Relaxed structures: Fm-3m Al(110) on Amm2 La4O4Se3(110)

11 cells of Al(110) on 1 of La4O4Se3(110), with [3-3-2] along [1-10]; the film is strained by +1.5% and −0.3% in the plane and −0.2% along its normal. The learned potential PET-MAD placed the film on the substrate, for up to three pairs of terminations. DFT then relaxed up to 6 Å on each side of the interface, with the rest of the substrate held and the rest of the film rigid, and the same atoms of each slab alone.

The interface (Al99La40O40Se30), relaxed in r2SCAN+rVV10:
209
Lattice="9.4647 0 0 0 13.1573 0 0 0 44.8" pbc="T T F"
Se 8.002 4.89 6.872
O 7.814 1.245 7.019
La 3.286 2.443 7.182
O 1.55 1.464 7.8
Se 1.883 10.691 7.787
La 6.402 0.029 7.874
Se 5.858 4.38 7.905
La 1.101 6.614 8.019
O 5.747 8.106 7.997
O 4.274 1.089 8.524
La 8.922 2.4 8.54
O 9.07 7.754 8.838
La 4.16 9.133 8.947
Se 8.405 11.264 9.03
Se 2.724 4.254 9.376
La 6.93 6.918 9.386
O 2.303 7.627 9.552
La 2.215 13.111 9.575
O 7.051 1.351 9.697
Se 6.172 11.197 10.18
O 0.472 1.209 10.514
La 0.5 9.067 10.533
La 5.138 2.399 10.602
O 5.056 7.72 10.689
Se 9.194 4.721 10.839
O 3.272 1.158 11.389
La 8.023 0.185 11.503
La 3.243 6.551 11.524
O 7.984 8.139 11.511
Se 3.299 10.734 11.546
Se 6.941 4.67 11.912
La 1.439 2.427 12.318
O 6.033 1.182 12.412
O 1.397 7.76 12.366
La 5.978 9.021 12.439
Se 0.546 11.293 12.774
La 4.157 0 13.312
O 8.889 1.531 13.312
Se 4.157 4.079 13.312
La 8.889 6.819 13.312
O 4.157 7.721 13.312
Se 7.768 11.293 13.849
O 2.281 1.182 14.211
La 2.337 9.021 14.185
La 6.862 2.442 14.284
O 6.918 7.76 14.257
Se 1.431 4.714 14.619
La 0.309 0.24 15.157
O 5.042 1.143 15.157
La 5.042 6.578 15.157
O 0.309 8.11 15.157
Se 5.042 10.658 15.157
Se 8.653 4.714 15.694
La 3.221 2.442 16.029
O 7.802 1.182 16.102
O 3.166 7.76 16.056
La 7.747 9.021 16.128
Se 2.315 11.293 16.464
La 5.926 0 17.001
O 1.194 1.531 17.001
Se 5.926 4.079 17.001
La 1.194 6.819 17.001
O 5.926 7.721 17.001
Se 0.073 11.293 17.539
O 4.05 1.182 17.901
O 8.687 7.76 17.947
La 4.106 9.021 17.874
La 8.632 2.442 17.974
Se 3.2 4.714 18.309
La 2.079 0.24 18.846
O 6.811 1.143 18.846
La 6.811 6.578 18.846
O 2.079 8.11 18.846
Se 6.811 10.658 18.846
Se 0.957 4.714 19.384
La 4.935 2.428 19.734
O 4.957 7.75 19.731
O 0.068 1.197 19.844
La 0.093 9.051 19.782
Se 4.213 11.331 20.14
O 2.91 1.538 20.672
La 2.974 6.78 20.677
O 7.717 7.741 20.677
La 7.631 0.065 20.752
Se 7.572 4.138 20.774
Se 1.969 11.188 21.158
La 5.893 9.038 21.467
O 5.716 1.213 21.622
O 1.05 7.781 21.637
La 0.883 2.488 21.696
Se 4.705 4.599 22.08
O 3.965 8.021 22.434
Se 8.728 10.688 22.356
La 8.68 6.641 22.48
La 3.686 0.223 22.619
O 8.42 1.278 22.667
O 1.646 1.059 23.242
Se 2.534 4.903 23.311
O 6.774 7.888 23.389
La 6.488 2.409 23.457
La 2.072 8.909 23.523
O 4.402 1.713 24.315
La 4.971 6.701 24.324
Se 6.283 12.169 24.322
La 0.032 13.147 24.317
O 0.096 7.766 24.557
Se 8.435 4.588 24.661
La 7.743 9.446 24.881
Se 2.529 11.514 24.884
O 3.812 8.461 25.142
Al 3.798 1.735 25.941
Al 9.443 6.709 26.032
Al 7.906 3.129 26.695
Al 5.995 12.566 26.697
Al 1.051 1.936 26.845
Al 5.163 4.226 26.806
Al 2.436 5.452 26.78
Al 4.224 8.964 26.769
Al 1.621 10.39 26.86
Al 6.809 7.567 27.043
Al 8.617 11.467 27.102
Al 5.597 1.781 28.035
Al 8.161 0.713 28.077
Al 2.026 7.878 28.102
Al 8.975 8.962 28.147
Al 6.401 10.154 28.1
Al 3.041 3.102 28.217
Al 0.423 4.257 28.193
Al 4.596 6.579 28.189
Al 3.871 11.44 28.153
Al 1.308 12.694 28.239
Al 7.328 5.323 28.271
Al 3.459 0.669 29.525
Al 0.855 1.866 29.594
Al 7.713 2.964 29.592
Al 5.161 4.208 29.587
Al 2.507 5.449 29.597
Al 9.437 6.621 29.551
Al 4.256 8.999 29.574
Al 1.687 10.22 29.627
Al 6.03 12.591 29.565
Al 6.835 7.788 29.661
Al 8.587 11.406 29.686
Al 8.16 0.628 31.018
Al 5.565 1.814 31.01
Al 2.989 3.037 31.019
Al 0.384 4.23 31.013
Al 7.288 5.397 31.036
Al 4.697 6.604 31.005
Al 2.124 7.811 31.005
Al 8.994 8.996 31.02
Al 6.421 10.202 30.999
Al 3.85 11.412 30.994
Al 1.295 12.614 31.016
Al 3.418 0.634 32.439
Al 0.837 1.83 32.439
Al 7.72 3.026 32.439
Al 5.139 4.222 32.439
Al 2.558 5.418 32.439
Al 9.441 6.614 32.439
Al 6.86 7.811 32.439
Al 4.279 9.007 32.439
Al 1.697 10.203 32.439
Al 8.581 11.399 32.439
Al 5.999 12.595 32.439
Al 8.15 0.636 33.87
Al 5.569 1.832 33.87
Al 2.988 3.028 33.87
Al 0.406 4.224 33.87
Al 7.29 5.42 33.87
Al 4.709 6.616 33.87
Al 2.127 7.812 33.87
Al 9.011 9.009 33.87
Al 6.429 10.205 33.87
Al 3.848 11.401 33.87
Al 1.267 12.597 33.87
Al 3.418 0.636 35.236
Al 0.837 1.833 35.236
Al 7.72 3.029 35.236
Al 5.139 4.225 35.236
Al 2.557 5.421 35.236
Al 9.441 6.617 35.236
Al 6.859 7.813 35.236
Al 4.278 9.009 35.236
Al 1.697 10.205 35.236
Al 8.58 11.402 35.236
Al 5.999 12.598 35.236
Al 8.144 0.639 36.701
Al 5.563 1.835 36.701
Al 2.982 3.031 36.701
Al 0.4 4.227 36.701
Al 7.284 5.423 36.701
Al 4.702 6.62 36.701
Al 2.121 7.816 36.701
Al 9.005 9.012 36.701
Al 6.423 10.208 36.701
Al 3.842 11.404 36.701
Al 1.261 12.6 36.701
Al 3.413 0.641 38.007
Al 0.832 1.837 38.007
Al 7.715 3.033 38.007
Al 5.134 4.229 38.007
Al 2.553 5.425 38.007
Al 9.436 6.621 38.007
Al 6.855 7.817 38.007
Al 4.273 9.013 38.007
Al 1.692 10.21 38.007
Al 8.576 11.406 38.007
Al 5.994 12.602 38.007

The strained slab of Fm-3m Al(110) alone (Al99), relaxed in r2SCAN+rVV10:
99
Lattice="9.4647 0 0 0 13.1573 0 0 0 25.6" pbc="T T F"
Al 3.415 0.627 7.14
Al 0.834 1.823 7.14
Al 7.717 3.019 7.14
Al 5.136 4.216 7.14
Al 2.555 5.412 7.14
Al 9.438 6.608 7.14
Al 6.857 7.804 7.14
Al 4.276 9 7.14
Al 1.694 10.196 7.14
Al 8.578 11.392 7.14
Al 5.997 12.588 7.14
Al 8.147 0.627 8.491
Al 5.566 1.823 8.491
Al 2.985 3.02 8.491
Al 0.404 4.216 8.491
Al 7.287 5.412 8.491
Al 4.706 6.608 8.491
Al 2.124 7.804 8.491
Al 9.008 9 8.491
Al 6.427 10.196 8.491
Al 3.845 11.392 8.491
Al 1.264 12.588 8.491
Al 3.414 0.628 9.925
Al 0.833 1.824 9.925
Al 7.716 3.02 9.925
Al 5.135 4.216 9.925
Al 2.554 5.412 9.925
Al 9.437 6.608 9.925
Al 6.856 7.804 9.925
Al 4.274 9 9.925
Al 1.693 10.197 9.925
Al 8.577 11.393 9.925
Al 5.995 12.589 9.925
Al 8.145 0.628 11.35
Al 5.564 1.824 11.35
Al 2.983 3.02 11.35
Al 0.402 4.216 11.35
Al 7.285 5.412 11.35
Al 4.704 6.608 11.35
Al 2.122 7.805 11.35
Al 9.006 9.001 11.35
Al 6.425 10.197 11.35
Al 3.843 11.393 11.35
Al 1.262 12.589 11.35
Al 3.412 0.628 12.794
Al 0.83 1.825 12.794
Al 7.714 3.021 12.794
Al 5.133 4.217 12.794
Al 2.551 5.413 12.794
Al 9.435 6.609 12.794
Al 6.853 7.805 12.794
Al 4.272 9.001 12.794
Al 1.691 10.197 12.794
Al 8.574 11.394 12.794
Al 5.993 12.59 12.794
Al 8.144 0.63 14.226
Al 5.562 1.827 14.226
Al 2.981 3.023 14.226
Al 0.4 4.219 14.226
Al 7.283 5.415 14.226
Al 4.702 6.611 14.226
Al 2.121 7.807 14.226
Al 9.004 9.003 14.226
Al 6.423 10.199 14.226
Al 3.842 11.395 14.226
Al 1.26 12.592 14.226
Al 3.411 0.631 15.592
Al 0.83 1.827 15.592
Al 7.714 3.023 15.592
Al 5.132 4.219 15.592
Al 2.551 5.415 15.592
Al 9.434 6.612 15.592
Al 6.853 7.808 15.592
Al 4.272 9.004 15.592
Al 1.69 10.2 15.592
Al 8.574 11.396 15.592
Al 5.993 12.592 15.592
Al 8.138 0.634 17.057
Al 5.556 1.83 17.057
Al 2.975 3.026 17.057
Al 0.394 4.222 17.057
Al 7.277 5.418 17.057
Al 4.696 6.614 17.057
Al 2.115 7.81 17.057
Al 8.998 9.006 17.057
Al 6.417 10.203 17.057
Al 3.836 11.399 17.057
Al 1.254 12.595 17.057
Al 3.406 0.635 18.362
Al 0.825 1.831 18.362
Al 7.709 3.027 18.362
Al 5.127 4.224 18.362
Al 2.546 5.42 18.362
Al 9.43 6.616 18.362
Al 6.848 7.812 18.362
Al 4.267 9.008 18.362
Al 1.686 10.204 18.362
Al 8.569 11.4 18.362
Al 5.988 12.597 18.362
